Relaxed structures: R-3c AlF3(0001) on R-3 CaSnO3(0001)

4 cells of AlF3(0001) on 3 of CaSnO3(0001), with [2-1-10] along [10-10]; the film is strained by −0.6% and −0.6% in the plane and +0.0% along its normal. The learned potential PET-MAD placed the film on the substrate, for up to three pairs of terminations. DFT then relaxed up to 6 Å on each side of the interface, with the rest of the substrate held and the rest of the film rigid, and the same atoms of each slab alone.

The interface (36 Al, 24 Ca, 108 F, 72 O and 24 Sn atoms), relaxed in r2SCAN+rVV10:
264
Lattice="0 9.5325 0 -8.2554 -4.7662 0 0 0 53.76" pbc="T T F"
Ca -5.503 -0.001 6.602
Ca -8.255 4.766 6.602
Ca -2.751 4.766 6.602
O -7.185 -2.998 7.271
O -4.505 -1.811 7.272
O -7.572 0.041 7.269
O -2.069 0.041 7.269
O -4.433 1.768 7.271
O -7.257 2.955 7.272
O -1.753 2.955 7.272
O -4.821 4.807 7.269
O -1.681 6.534 7.271
Sn -8.254 -1.59 8.293
Sn -5.502 3.176 8.293
Sn -2.751 7.942 8.293
Sn -2.751 1.588 8.508
Sn -5.503 6.354 8.508
Sn 0.001 6.354 8.508
O -6.6 -1.765 9.579
O -3.425 -0.07 9.58
O -6.48 1.83 9.578
O -0.977 1.83 9.578
O -3.848 3.001 9.579
O -6.177 4.697 9.58
O -0.673 4.697 9.58
O -3.729 6.596 9.578
O -1.096 7.768 9.579
Ca -5.502 -0.001 10.528
Ca -8.254 4.765 10.528
Ca -2.751 4.765 10.528
Ca -2.752 -1.589 11.406
Ca -5.504 3.178 11.406
Ca 0 3.178 11.406
O -7.294 -3.442 12.343
O -4.838 -1.495 12.343
O -7.131 0.171 12.343
O -1.628 0.171 12.343
O -4.542 1.324 12.343
O -7.589 3.271 12.343
O -2.086 3.271 12.343
O -4.38 4.937 12.343
O -1.79 6.091 12.343
Sn -5.504 -3.178 13.317
Sn -2.752 1.589 13.317
Sn 0 6.355 13.317
Sn -5.504 0 13.697
Sn 0 0 13.697
Sn -2.752 4.766 13.697
O -6.17 -1.683 14.67
O -3.713 0.264 14.67
O -6.628 1.418 14.67
O -1.124 1.418 14.67
O -3.418 3.084 14.67
O -6.465 5.031 14.67
O -0.962 5.031 14.67
O -3.876 6.184 14.67
O -0.666 7.85 14.67
Ca -2.752 -1.589 15.608
Ca -5.504 3.178 15.608
Ca 0 3.178 15.608
Ca -5.504 -3.178 16.491
Ca -2.752 1.589 16.491
Ca 0 6.355 16.491
O -7.589 -3.084 17.428
O -4.38 -1.418 17.428
O -7.294 -0.264 17.428
O -1.79 -0.264 17.428
O -4.838 1.683 17.428
O -7.131 3.348 17.428
O -1.628 3.348 17.428
O -4.542 4.502 17.428
O -2.086 6.449 17.428
Sn -5.504 0 18.401
Sn 0 0 18.401
Sn -2.752 4.766 18.401
Sn -2.752 -1.589 18.782
Sn -5.504 3.178 18.782
Sn 0 3.178 18.782
O -6.465 -1.324 19.755
O -3.876 -0.171 19.755
O -6.17 1.495 19.755
O -0.666 1.495 19.755
O -3.713 3.442 19.755
O -6.628 4.596 19.755
O -1.124 4.596 19.755
O -3.418 6.261 19.755
O -0.962 8.208 19.755
Ca -2.755 1.594 20.701
Ca -0.004 6.35 20.713
Ca -5.497 6.356 20.702
Ca -8.252 4.767 21.534
Ca -5.507 0.002 21.586
Ca -2.754 4.769 21.561
O -4.522 -1.839 22.509
O -7.59 0.074 22.54
O -4.401 1.774 22.513
O -4.81 4.835 22.55
O -7.201 -3.051 22.599
O -2.02 0.073 22.573
O -7.303 2.986 22.598
O -1.782 2.962 22.558
O -1.66 6.51 22.564
Sn -2.754 -1.588 23.613
Sn -5.494 3.173 23.624
Sn -0.008 3.195 23.639
Sn -5.493 -3.161 23.826
Sn -2.766 1.592 23.826
Sn -8.249 1.583 23.855
O -6.576 -1.764 24.838
O -3.446 -0.046 24.821
O -6.484 1.799 24.849
O -1.057 1.89 24.894
O -3.849 2.956 24.862
O -6.082 4.732 24.889
O -0.643 4.731 24.903
O -3.766 6.634 24.857
O -1.1 7.721 24.886
Ca -8.231 -4.732 25.194
Ca -2.779 4.771 25.361
Ca -5.497 -0.019 25.597
F -3.922 1.266 27.418
F -7.863 3.954 27.431
F -6.814 -0.117 27.665
F -3.249 5.163 27.672
F -4.749 -2.128 27.914
F -8.037 -2.609 27.977
Al -7.612 -1.16 28.675
Al -3.786 6.33 28.739
Al -3.607 1.451 28.983
Al -7.697 3.883 29.028
F -6.504 2.872 29.746
F -3.326 2.975 29.736
F -0.888 3.542 29.691
F -3.289 -1.798 29.832
F -2.374 0.52 29.768
F -5.035 5.652 29.843
F -0.837 8.058 29.849
F -7.486 -4.228 29.95
F -7.504 0.53 29.915
F -4.953 0.912 29.916
F -6.546 -1.81 29.96
F -2.544 5.464 29.959
Al -2.18 3.978 30.822
Al -6.303 -3.258 30.939
Al -2.219 -0.929 30.916
Al -6.394 1.406 30.904
F -1.907 2.45 31.844
F -3.583 -0.361 31.928
F -1.085 0.052 31.913
F -7.719 2.04 31.945
F -5.247 2.408 31.917
F -3.58 4.322 31.93
F -7.678 -2.763 31.982
F -5.144 -2.359 31.964
F -6.104 0.017 31.992
F -6.086 4.808 31.965
F -1.067 4.823 31.955
F -1.967 7.205 31.98
Al -4.95 -0.9 32.998
Al -0.833 1.505 32.969
Al -4.953 3.853 32.979
Al -0.825 6.253 32.994
F -7.947 -4.212 34.03
F -3.819 -1.828 34.03
F -6.328 -1.414 34.029
F -7.947 0.555 34.03
F -4.713 0.553 34.028
F -2.2 0.969 34.029
F -3.819 2.938 34.03
F -0.585 2.936 34.028
F -6.328 3.352 34.029
F -4.713 5.319 34.028
F -2.2 5.735 34.029
F -0.585 7.702 34.028
Al -7.705 -0.897 35.068
Al -3.577 1.486 35.068
Al -7.705 3.869 35.068
Al -3.577 6.253 35.068
F -4.954 -2.764 36.108
F -7.466 -2.348 36.109
F -0.826 -0.381 36.108
F -6.569 0.037 36.108
F -3.338 0.035 36.109
F -4.954 2.003 36.108
F -7.466 2.419 36.109
F -2.441 2.421 36.108
F -0.826 4.386 36.108
F -6.569 4.804 36.108
F -3.338 4.802 36.109
F -2.441 7.187 36.108
Al -6.329 -3.28 37.148
Al -2.202 -0.897 37.148
Al -6.329 1.486 37.148
Al -2.202 3.869 37.148
F -7.704 -3.797 38.189
F -6.088 -1.83 38.187
F -3.576 -1.414 38.189
F -5.195 0.555 38.19
F -1.961 0.553 38.187
F -7.704 0.969 38.189
F -6.088 2.936 38.187
F -1.067 2.938 38.19
F -3.576 3.352 38.189
F -5.195 5.321 38.19
F -1.961 5.319 38.187
F -1.067 7.704 38.19
Al -4.953 -0.897 39.228
Al -0.826 1.486 39.228
Al -4.953 3.869 39.228
Al -0.826 6.253 39.228
F -7.945 -2.346 40.267
F -4.714 -2.348 40.269
F -6.33 -0.381 40.268
F -3.817 0.038 40.267
F -0.586 0.036 40.269
F -2.202 2.003 40.268
F -7.945 2.421 40.267
F -4.714 2.419 40.269
F -6.33 4.386 40.268
F -3.817 4.804 40.267
F -0.586 4.802 40.269
F -2.202 6.769 40.268
Al -7.695 -0.895 41.32
Al -3.586 1.485 41.299
Al -7.714 3.868 41.299
Al -3.567 6.255 41.32
F -7.482 -4.213 42.325
F -3.355 2.936 42.325
F -0.818 3.332 42.346
F -4.946 5.715 42.346
F -6.561 -1.851 42.354
F -3.317 -1.83 42.408
F -7.445 0.553 42.408
F -2.474 0.55 42.35
F -4.947 0.954 42.371
F -6.602 2.934 42.35
F -2.433 5.299 42.354
F -0.819 8.103 42.371
Al -6.334 -3.345 43.381
Al -2.158 -0.837 43.419
Al -6.285 1.546 43.419
Al -2.207 3.804 43.381
F -7.618 -2.753 44.447
F -5.162 -2.37 44.386
F -1.075 0.123 44.394
F -1.991 2.37 44.431
F -5.203 2.506 44.394
F -3.49 4.396 44.447
F -6.118 4.753 44.431
F -1.035 4.779 44.386
F -6.096 0.082 44.502
F -1.968 7.231 44.502
F -3.53 -0.384 44.582
F -7.657 1.999 44.582
Al -4.984 -0.952 45.334
Al -0.856 6.198 45.334
Al -0.718 1.692 45.569
Al -4.846 4.075 45.569
F -0.61 3.151 46.382
F -4.737 5.534 46.382
F -0.435 0.53 46.71
F -4.563 2.914 46.71
F -5.227 -0.918 46.928
F -1.099 6.231 46.928

The strained slab of R-3c AlF3(0001) alone (36 Al and 108 F atoms), relaxed in r2SCAN+rVV10:
144
Lattice="0 9.5325 0 -8.2554 -4.7662 0 0 0 33.6" pbc="T T F"
F -3.643 1.486 7.026
F -7.744 3.892 7.021
F -7.747 0.08 7.244
F -3.337 7.157 7.225
F -7.988 -2.546 7.62
F -3.93 4.579 7.626
Al -7.804 -1.084 8.405
Al -3.64 6.039 8.392
Al -3.641 1.516 8.633
Al -7.759 3.894 8.627
F -2.487 0.491 9.419
F -5.059 0.937 9.436
F -6.609 2.867 9.415
F -0.921 8.091 9.44
F -6.556 -1.761 9.535
F -0.945 3.377 9.489
F -2.428 5.358 9.541
F -5.062 5.789 9.466
F -7.507 -4.218 9.559
F -3.427 -1.905 9.612
F -7.55 0.473 9.63
F -3.39 2.931 9.571
Al -2.307 -0.961 10.545
Al -6.347 -3.213 10.558
Al -6.432 1.427 10.554
Al -2.224 3.92 10.578
F -1.143 0.045 11.549
F -5.266 2.434 11.548
F -7.748 -2.761 11.598
F -5.224 -2.334 11.634
F -3.621 -0.348 11.609
F -6.111 0.048 11.635
F -7.751 2.039 11.607
F -1.993 2.434 11.599
F -3.616 4.398 11.607
F -6.114 4.833 11.59
F -1.095 4.808 11.637
F -1.983 7.192 11.63
Al -0.869 1.484 12.634
Al -4.999 3.872 12.633
Al -4.985 -0.89 12.66
Al -0.858 6.258 12.66
F -7.982 -4.207 13.691
F -3.855 -1.824 13.691
F -6.364 -1.41 13.691
F -7.982 0.559 13.691
F -4.748 0.557 13.689
F -2.236 0.973 13.691
F -3.855 2.942 13.691
F -0.621 2.941 13.689
F -6.364 3.356 13.691
F -4.748 5.324 13.689
F -2.236 5.739 13.691
F -0.621 7.707 13.689
Al -7.741 -0.892 14.73
Al -3.613 1.491 14.73
Al -7.741 3.874 14.73
Al -3.613 6.257 14.73
F -4.989 -2.759 15.769
F -7.502 -2.343 15.77
F -0.862 -0.376 15.769
F -6.605 0.042 15.769
F -3.374 0.04 15.77
F -4.989 2.007 15.769
F -7.502 2.423 15.77
F -2.477 2.425 15.769
F -0.862 4.39 15.769
F -6.605 4.808 15.769
F -3.374 4.806 15.77
F -2.477 7.191 15.769
Al -6.365 -3.276 16.809
Al -2.237 -0.893 16.809
Al -6.365 1.491 16.809
Al -2.237 3.874 16.809
F -6.124 -1.826 17.848
F -1.997 0.558 17.848
F -6.124 2.941 17.848
F -1.997 5.324 17.848
F -7.74 -3.793 17.85
F -3.612 -1.41 17.85
F -5.231 0.559 17.851
F -7.74 0.973 17.85
F -1.103 2.942 17.851
F -3.612 3.356 17.85
F -5.231 5.325 17.851
F -1.103 7.708 17.851
Al -4.989 -0.892 18.889
Al -0.861 1.491 18.889
Al -4.989 3.874 18.889
Al -0.861 6.257 18.889
F -7.981 -2.341 19.928
F -4.75 -2.343 19.93
F -6.365 -0.376 19.929
F -3.853 0.042 19.928
F -0.622 0.04 19.93
F -2.238 2.007 19.929
F -7.981 2.425 19.928
F -4.75 2.423 19.93
F -6.365 4.39 19.929
F -3.853 4.808 19.928
F -0.622 4.806 19.93
F -2.238 6.773 19.929
Al -7.731 -0.89 20.981
Al -3.622 1.489 20.96
Al -7.75 3.872 20.96
Al -3.603 6.259 20.981
F -7.518 -4.209 21.986
F -6.596 -1.846 22.015
F -2.51 0.555 22.011
F -4.982 0.958 22.032
F -6.638 2.938 22.011
F -3.39 2.94 21.986
F -0.854 3.336 22.007
F -2.469 5.303 22.015
F -4.982 5.719 22.007
F -0.855 8.107 22.032
F -3.353 -1.826 22.069
F -7.481 0.557 22.069
Al -6.37 -3.341 23.042
Al -2.243 3.808 23.042
Al -2.194 -0.833 23.08
Al -6.321 1.55 23.08
F -5.198 -2.366 24.047
F -1.071 4.784 24.047
F -7.654 -2.749 24.108
F -1.111 0.128 24.055
F -2.026 2.375 24.092
F -5.239 2.511 24.055
F -3.526 4.401 24.108
F -6.154 4.758 24.092
F -3.565 -0.379 24.243
F -6.131 0.086 24.163
F -7.693 2.004 24.243
F -2.004 7.236 24.163
Al -5.019 -0.947 24.995
Al -0.892 6.202 24.995
Al -0.754 1.696 25.23
Al -4.882 4.079 25.23
F -0.646 3.155 26.044
F -4.773 5.538 26.044
F -0.471 0.535 26.372
F -4.599 2.918 26.372
F -5.263 -0.914 26.59
F -1.135 6.236 26.59

The interface (36 Al, 24 Ca, 108 F, 72 O and 24 Sn atoms), relaxed in r2SCAN+rVV10:
264
Lattice="0 9.5325 0 -8.2554 -4.7662 0 0 0 56" pbc="T T F"
Ca -5.503 -0.001 6.703
Ca -8.255 4.766 6.703
Ca -2.751 4.766 6.703
O -7.185 -2.998 7.372
O -4.505 -1.811 7.373
O -7.572 0.041 7.37
O -2.069 0.041 7.37
O -4.433 1.768 7.372
O -7.257 2.955 7.373
O -1.753 2.955 7.373
O -4.821 4.807 7.37
O -1.681 6.534 7.372
Sn -8.254 -1.59 8.394
Sn -5.502 3.176 8.394
Sn -2.751 7.942 8.394
Sn -2.751 1.588 8.609
Sn -5.503 6.354 8.609
Sn 0.001 6.354 8.609
O -6.6 -1.765 9.68
O -3.425 -0.07 9.681
O -6.48 1.83 9.679
O -0.977 1.83 9.679
O -3.848 3.001 9.68
O -6.177 4.697 9.681
O -0.673 4.697 9.681
O -3.729 6.596 9.679
O -1.096 7.768 9.68
Ca -5.502 -0.001 10.63
Ca -8.254 4.765 10.63
Ca -2.751 4.765 10.63
Ca -2.752 -1.589 11.507
Ca -5.504 3.178 11.507
Ca 0 3.178 11.507
O -7.294 -3.442 12.444
O -4.838 -1.495 12.444
O -7.131 0.171 12.444
O -1.628 0.171 12.444
O -4.542 1.324 12.444
O -7.589 3.271 12.444
O -2.086 3.271 12.444
O -4.38 4.937 12.444
O -1.79 6.091 12.444
Sn -5.504 -3.178 13.418
Sn -2.752 1.589 13.418
Sn 0 6.355 13.418
Sn -5.504 0 13.798
Sn 0 0 13.798
Sn -2.752 4.766 13.798
O -6.17 -1.683 14.772
O -3.713 0.264 14.772
O -6.628 1.418 14.772
O -1.124 1.418 14.772
O -3.418 3.084 14.772
O -6.465 5.031 14.772
O -0.962 5.031 14.772
O -3.876 6.184 14.772
O -0.666 7.85 14.772
Ca -2.752 -1.589 15.709
Ca -5.504 3.178 15.709
Ca 0 3.178 15.709
Ca -5.504 -3.178 16.592
Ca -2.752 1.589 16.592
Ca 0 6.355 16.592
O -7.589 -3.084 17.529
O -4.38 -1.418 17.529
O -7.294 -0.264 17.529
O -1.79 -0.264 17.529
O -4.838 1.683 17.529
O -7.131 3.348 17.529
O -1.628 3.348 17.529
O -4.542 4.502 17.529
O -2.086 6.449 17.529
Sn -5.504 0 18.503
Sn 0 0 18.503
Sn -2.752 4.766 18.503
Sn -2.752 -1.589 18.883
Sn -5.504 3.178 18.883
Sn 0 3.178 18.883
O -6.465 -1.324 19.856
O -3.876 -0.171 19.856
O -6.17 1.495 19.856
O -0.666 1.495 19.856
O -3.713 3.442 19.856
O -6.628 4.596 19.856
O -1.124 4.596 19.856
O -3.418 6.261 19.856
O -0.962 8.208 19.856
Ca -5.505 -3.178 20.802
Ca -2.751 1.587 20.801
Ca -0.001 6.355 20.794
Ca -5.505 0.001 21.663
Ca -2.755 4.763 21.665
Ca -0.001 9.53 21.67
O -7.165 -3.011 22.64
O -4.538 -1.821 22.648
O -7.564 0.064 22.647
O -2.073 0.067 22.634
O -7.279 2.938 22.637
O -1.782 2.943 22.65
O -1.663 6.517 22.63
O -4.42 1.748 22.663
O -4.816 4.831 22.656
Sn -5.511 3.18 23.725
Sn -0.001 3.172 23.719
Sn -2.754 7.938 23.705
Sn -5.513 -3.18 23.93
Sn -2.749 1.586 23.927
Sn -0.004 6.352 23.914
O -1.094 7.727 24.944
O -6.584 -1.784 24.959
O -3.393 -0.05 24.96
O -6.53 1.845 24.968
O -1.007 1.822 24.956
O -3.835 2.972 24.973
O -6.179 4.724 24.963
O -0.669 4.724 24.952
O -3.766 6.594 24.959
Ca -5.493 0.016 25.51
Ca -2.751 4.769 25.542
Ca -0.024 9.507 25.576
F -4.838 0.883 27.737
F -0.637 8.864 27.855
Al -4.726 1.16 29.329
Al -0.698 8.849 29.486
F -0.77 1.192 29.919
F -2.125 4.976 29.861
F -7.142 -1.233 29.967
F -3.298 1.786 30.056
F -5.903 2.117 30.1
F -0.867 7.143 30.122
F -4.881 -0.308 30.215
F -7.379 4.134 30.18
F -4.876 4.513 30.218
F -2.269 -0.465 30.251
Al -1.829 5.956 31.145
Al -2.007 1.141 31.19
Al -5.96 3.669 31.168
Al -6.134 -1.158 31.266
F -2.134 2.644 32.131
F -0.468 5.463 32.14
F -4.73 -1.777 32.169
F -7.132 2.669 32.23
F -2.989 5.038 32.25
F -2.278 7.382 32.16
F -7.222 -2.151 32.276
F -6.284 0.283 32.25
F -3.168 0.315 32.312
F -0.642 0.62 32.293
F -4.662 2.998 32.251
F -6.308 5.043 32.287
Al -3.29 3.573 33.236
Al -7.466 -3.604 33.295
Al -3.357 -1.21 33.263
Al -7.423 1.239 33.272
F -6.085 -3.078 34.347
F -1.957 -0.728 34.295
F -4.481 -0.289 34.327
F -7.705 -0.241 34.293
F -6.069 1.705 34.335
F -3.548 2.117 34.317
F -0.329 2.107 34.333
F -1.923 4.054 34.302
F -7.694 4.481 34.328
F -4.424 4.509 34.304
F -3.584 6.884 34.297
F -0.333 6.891 34.294
Al -4.693 1.178 35.357
Al -0.566 3.562 35.357
Al -4.693 5.945 35.357
Al -0.566 8.328 35.357
F -4.932 -2.139 36.398
F -7.447 -1.722 36.399
F -5.829 0.245 36.396
F -0.805 0.244 36.398
F -3.319 0.662 36.399
F -4.932 2.627 36.398
F -1.701 2.628 36.396
F -7.447 3.045 36.399
F -5.829 5.011 36.396
F -0.805 5.011 36.398
F -3.319 5.428 36.399
F -1.701 7.394 36.396
Al -6.069 -1.205 37.437
Al -1.941 1.178 37.437
Al -6.069 3.561 37.437
Al -1.941 5.944 37.437
F -6.31 -2.656 38.476
F -4.693 -0.687 38.477
F -7.205 -0.271 38.476
F -2.183 -0.273 38.476
F -0.566 1.696 38.477
F -6.31 2.11 38.476
F -3.077 2.112 38.476
F -4.693 4.08 38.477
F -7.205 4.495 38.476
F -2.183 4.493 38.476
F -0.566 6.463 38.477
F -3.077 6.878 38.476
Al -7.445 -3.588 39.517
Al -3.317 -1.205 39.517
Al -7.445 1.178 39.517
Al -3.317 3.562 39.517
F -7.684 -2.139 40.557
F -4.453 -2.138 40.556
F -3.556 0.244 40.557
F -0.325 0.245 40.556
F -6.071 0.662 40.558
F -7.684 2.628 40.557
F -4.453 2.628 40.556
F -1.943 3.045 40.558
F -3.556 5.011 40.557
F -0.325 5.011 40.556
F -6.071 5.428 40.558
F -1.943 7.811 40.558
Al -4.693 1.178 41.596
Al -0.566 3.561 41.596
Al -4.693 5.944 41.596
Al -0.566 8.328 41.596
F -5.813 -2.652 42.644
F -4.92 -0.276 42.625
F -1.717 -0.261 42.623
F -5.845 2.122 42.623
F -1.685 4.498 42.644
F -0.792 6.873 42.625
F -7.443 -0.718 42.663
F -3.338 1.713 42.665
F -0.835 2.115 42.66
F -7.466 4.097 42.665
F -4.963 4.499 42.66
F -3.315 6.432 42.663
Al -6.038 -1.198 43.695
Al -1.976 1.169 43.689
Al -6.104 3.552 43.689
Al -1.91 5.951 43.695
F -4.675 -1.72 44.746
F -3.088 0.234 44.748
F -6.251 0.284 44.681
F -0.587 0.606 44.692
F -7.216 2.617 44.748
F -4.714 2.989 44.692
F -0.548 5.429 44.746
F -2.123 7.433 44.681
F -7.12 -2.162 44.767
F -2.155 2.638 44.782
F -6.282 5.021 44.782
F -2.992 4.988 44.767
Al -7.522 -3.605 45.709
Al -3.394 3.545 45.709
Al -3.293 -1.278 45.809
Al -7.42 1.105 45.809
F -1.882 -0.492 46.811
F -6.01 1.891 46.811
F -3.331 2.07 46.828
F -7.459 4.453 46.828
F -4.425 -0.273 46.875
F -7.462 -0.178 46.879
F -0.026 1.962 46.949
F -4.154 4.345 46.949
F -0.297 6.876 46.875
F -3.334 6.971 46.879
Al -4.64 1.251 47.616
Al -0.512 8.4 47.616
F -4.647 1.312 49.244
F -0.519 8.461 49.244
